Relaxed structures from a DFT study of the aqueous cleavage of the Ti-N bond of Ti(OOH)(OH)2-NHTi(OH)3 (a cluster model of titanium nitride in peroxide) by F⁻; 3 further explicit waters

They can include metastable forms and fragments. Learned potentials proposed many of the starting structures.

The reactants' complex (1 F, 13 H, 1 N, 10 O and 2 Ti atoms, charge -1, singlet), relaxed in B3LYP-D4 in a continuum of water:
27
pbc="F F F"
O -1.357 -0.15 -1.345
O -0.367 -1.117 -1.78
Ti 1.188 -0.837 -0.716
O 2.35 -1.805 -1.365
O 1.558 1.012 -1.663
N 0.412 -2.11 0.835
Ti -1.189 -1.416 1.929
O -2.414 -1.297 0.776
O -0.533 0.252 2.43
O -1.588 -2.517 3.371
F 1.84 2.652 0.233
O -0.532 1.774 -3.184
O -0.812 2.193 0.463
O 1.854 0.255 0.983
H -1.847 -0.622 -0.597
H 0.852 1.303 -2.302
H 1.698 1.779 -1.023
H 1.181 -2.354 1.47
H 0.154 -2.986 0.366
H -0.729 1.02 1.837
H -2.385 -3.066 3.424
H -0.542 1.438 -4.094
H -1.116 1.17 -2.683
H -0.926 1.508 -0.223
H 0.137 2.455 0.386
H 1.158 0.222 1.684
H 1.954 1.246 0.786

The products' complex (1 F, 13 H, 1 N, 10 O and 2 Ti atoms, charge -1, singlet), relaxed in B3LYP-D4 in a continuum of water:
27
pbc="F F F"
O -0.278 2.135 -1.707
O 0.965 1.382 -1.849
Ti 1.575 2.073 -0.165
O 3.136 1.453 -0.082
O 3.123 -1.301 0.036
N -2.129 0.634 1.63
Ti -2.312 -0.682 -0.019
O -2.153 0.344 -1.334
O -0.901 -1.869 0.051
O -3.96 -1.522 0.055
F 1.645 3.925 -0.09
O 1.11 -1.259 1.972
O 1.016 -1.361 -1.835
O 0.603 1.371 1.255
H -0.975 1.421 -1.546
H 2.486 -1.471 -0.691
H 3.225 -0.318 0.012
H -2.205 0.172 2.542
H -1.183 1.062 1.569
H -0.206 -1.769 -0.648
H -4.707 -1.284 -0.516
H 0.349 -1.545 1.421
H 1.882 -1.354 1.364
H 0.917 -0.383 -1.944
H 0.935 -1.738 -2.724
H -2.819 1.392 1.615
H 0.862 0.493 1.629

An intermediate (1 F, 13 H, 1 N, 10 O and 2 Ti atoms, charge -1, singlet), relaxed in B3LYP-D4 in a continuum of water:
27
pbc="F F F"
O -2.001 -0.62 -2.047
O -2.864 0.005 -1.056
Ti -1.71 1.276 -0.179
O -2.788 1.989 0.86
O 1.43 1.489 2.649
N -0.86 -0.366 0.935
Ti 0.855 -1.278 0.272
O 0.509 -2.908 0.146
O 2.16 -0.915 1.565
O 1.364 -0.576 -1.392
F -1.46 2.344 -1.711
O 2.027 2.02 -1.462
O -1.851 -3.183 -1.201
O 0.121 2.219 0.416
H -1.957 -1.563 -1.725
H 1.794 0.622 2.339
H 2.205 2.047 2.815
H -1.606 -1.055 1.065
H -0.654 -0.001 1.871
H 2.513 -1.59 2.165
H 1.322 -1.094 -2.21
H 1.763 2.421 -2.304
H 1.836 1.049 -1.56
H -2.549 -3.374 -0.556
H -1.01 -3.17 -0.675
H 0.584 1.985 1.267
H 0.828 2.229 -0.286

A reactant or product on its own (7 H, 1 N, 7 O and 2 Ti atoms, singlet), relaxed in B3LYP-D4 in a continuum of water:
17
pbc="F F F"
O 0.306 1.453 1.541
O -0.389 2.413 0.696
Ti 0.699 1.477 -0.501
O -0.212 1.579 -2.054
O 2.331 2.186 -0.757
N 0.823 -0.584 -0.375
Ti -0.826 -1.591 0.425
O -0.344 -3.295 0.944
O -1.18 -0.556 1.719
O -2.134 -1.607 -0.872
H -0.382 0.675 1.721
H -1.145 1.363 -2.215
H 2.814 2.8 -0.179
H 1.059 -0.968 -1.298
H -0.162 -3.55 1.862
H 1.618 -0.811 0.239
H -2.877 -0.984 -0.896

A reactant or product on its own (1 F, 3 H, 4 O and 1 Ti atoms, singlet), relaxed in B3LYP-D4 in a continuum of water:
9
pbc="F F F"
O -0.836 -0.324 -1.76
O -0.769 0.964 -1.079
Ti 0.462 -0.024 -0.055
O -0.358 -1.307 0.927
O 0.995 1.276 1.046
F 1.936 -0.614 -0.928
H -1.712 -0.685 -1.508
H -0.345 -1.358 1.897
H 0.627 2.073 1.459
